Relaxed surfaces of CaHg2 (P6/mmm)

Miller indices refer to the conventional cell with roughly a = 4.9 Å, c = 3.6 Å. A slab's termination, or an adsorbate's site, needn't be the most stable one. Unless it was free, the lattice is the bulk crystal's, which may come from another functional.

A (10-11) slab (6 Ca and 12 Hg atoms), relaxed in r2SCAN:
18
Lattice="4.9401 0 0 2.47 5.5762 0 0 0 29.6542" pbc="T T F"
Hg 4.94 1.214 7.654
Ca 2.47 3.211 7.878
Hg 4.94 5.542 8.407
Hg 4.94 3.222 10.108
Ca 2.47 5.381 10.822
Hg 2.47 2.083 11.022
Hg 2.47 0.118 13.089
Ca 4.94 2.394 13.349
Hg 2.47 4.602 14.009
Hg 2.47 2.28 15.645
Ca 4.94 4.487 16.305
Hg 4.94 1.187 16.566
Hg 2.47 4.799 18.632
Ca 2.47 1.5 18.832
Hg 4.94 3.66 19.546
Hg 4.94 1.339 21.248
Ca 2.47 3.671 21.776
Hg 2.47 0.091 22

A (0001) slab (4 Ca and 8 Hg atoms), relaxed in r2SCAN with the first 6 atoms held:
12
Lattice="4.9401 0 0 -2.47 4.2782 0 0 0 27.5374" pbc="T T F"
Hg 2.47 1.426 11.086
Hg 0 2.852 11.086
Ca 0 0 12.875
Hg 2.47 1.426 14.663
Hg 0 2.852 14.663
Ca 0 0 16.451
Hg 2.47 1.426 7.68
Hg 0 2.852 7.68
Ca 0 0 9.24
Hg 2.47 1.426 18.379
Hg 0 2.852 18.379
Ca 0 0 19.907

A (11-22) slab (20 Ca and 40 Hg atoms), relaxed in r2SCAN:
60
Lattice="6.0987 0 0 0 17.1129 0 0 0 29.5046" pbc="T T F"
Ca 6.05 0 7.515
Hg 3.227 1.44 7.6
Hg 3.227 15.673 7.6
Hg 1.082 2.841 8.925
Ca 4.022 4.258 8.923
Ca 4.022 12.855 8.923
Hg 1.082 14.272 8.925
Hg 1.199 5.705 9.123
Hg 1.199 11.408 9.123
Hg 5.038 1.439 10.29
Ca 2.042 8.556 10.26
Hg 5.038 15.673 10.29
Hg 5.171 7.128 10.418
Hg 5.171 9.985 10.418
Ca 1.899 0 10.556
Hg 3.048 2.855 11.784
Hg 3.085 5.71 11.784
Hg 3.085 11.403 11.784
Hg 3.048 14.258 11.784
Ca 6.094 4.178 11.902
Ca 6.094 12.935 11.902
Ca 4.292 0 13.224
Hg 1.037 7.132 13.168
Hg 1.037 9.981 13.168
Hg 1.218 1.425 13.432
Ca 4.053 8.556 13.361
Hg 1.218 15.688 13.432
Hg 5.243 2.84 14.752
Ca 2.194 4.371 14.752
Hg 5.243 5.71 14.752
Hg 5.243 11.402 14.752
Ca 2.194 12.741 14.752
Hg 5.243 14.273 14.752
Hg 3.169 1.425 16.072
Ca 0.335 8.556 16.143
Hg 3.169 15.688 16.072
Ca 0.095 0 16.28
Hg 3.351 7.132 16.337
Hg 3.351 9.981 16.337
Ca 4.392 4.178 17.603
Ca 4.392 12.935 17.603
Hg 1.339 2.855 17.721
Hg 1.303 5.71 17.721
Hg 1.303 11.403 17.721
Hg 1.339 14.258 17.721
Ca 2.489 0 18.949
Hg 5.315 7.128 19.086
Hg 5.315 9.985 19.086
Hg 5.448 1.439 19.215
Ca 2.345 8.556 19.244
Hg 5.448 15.673 19.215
Hg 3.188 5.705 20.381
Hg 3.188 11.408 20.381
Hg 3.306 2.841 20.58
Ca 0.366 4.258 20.581
Ca 0.366 12.855 20.581
Hg 3.306 14.272 20.58
Hg 1.16 1.44 21.905
Hg 1.16 15.673 21.905
Ca 4.436 0 21.99

A (10-12) slab (9 Ca and 18 Hg atoms), relaxed in r2SCAN with the first 11 atoms held:
27
Lattice="4.9401 0 0 0 9.2738 0 0 0 29.3189" pbc="T T F"
Ca 2.47 5.327 11.91
Hg 2.47 8.648 12.46
Hg 0 7.332 13.01
Ca 0 1.379 13.56
Hg 0 4.7 14.109
Hg 2.47 3.385 14.659
Ca 2.47 6.706 15.209
Hg 2.47 0.753 15.759
Hg 0 8.711 16.309
Ca 0 2.758 16.859
Hg 0 6.08 17.409
Hg 0 2.284 7.633
Hg 2.47 0.832 8.254
Ca 2.47 4.028 8.62
Hg 2.47 7.379 9.291
Hg 0 5.979 9.716
Ca 0 9.2 10.232
Hg 0 3.305 10.776
Hg 2.47 2.021 11.388
Hg 2.47 4.753 17.942
Ca 2.47 8.15 18.418
Hg 2.47 2.188 19.168
Hg 0 0.86 19.736
Ca 0 4.132 20.223
Hg 0 7.393 20.641
Hg 2.47 5.955 21.016
Ca 2.47 0.138 21.605
